Relaxed structures: Co3NiSi4

In Co3NiSi4, every Ni atom was replaced by Pd or Pt. Each began in the structure of Co3NiSi4, and the atoms and the lattice relaxed within its symmetry.

Co3PtSi4 (R3), held on the lattice of Co3NiSi4, relaxed in r2SCAN (our DFT code):
{"group": "R3", "cell": {"a": 6.211, "c": 7.642}, "sites": [["Co", "9b", 0.0358, 0.7668, 0.9969], ["Pt", "3a", 0, 0, 0.53], ["Si", "3a", 0, 0, 0.2124], ["Si", "9b", 0.0962, 0.4044, 0.4436]]}

Co3PtSi4 (R3), held on the lattice of Co3NiSi4, relaxed in PBEsol (our DFT code):
{"group": "R3", "cell": {"a": 6.214, "c": 7.648}, "sites": [["Co", "9b", 0.0357, 0.7664, 0.997], ["Pt", "3a", 0, 0, 0.5299], ["Si", "3a", 0, 0, 0.2124], ["Si", "9b", 0.0965, 0.4042, 0.4435]]}

Co3PtSi4 (R3), held on the lattice of Co3NiSi4, relaxed in LDA (VASP):
{"group": "R3", "cell": {"a": 6.178, "c": 7.603}, "sites": [["Co", "9b", 0.0358, 0.7663, 0.997], ["Pt", "3a", 0, 0, 0.5297], ["Si", "3a", 0, 0, 0.2118], ["Si", "9b", 0.0965, 0.4045, 0.4438]]}
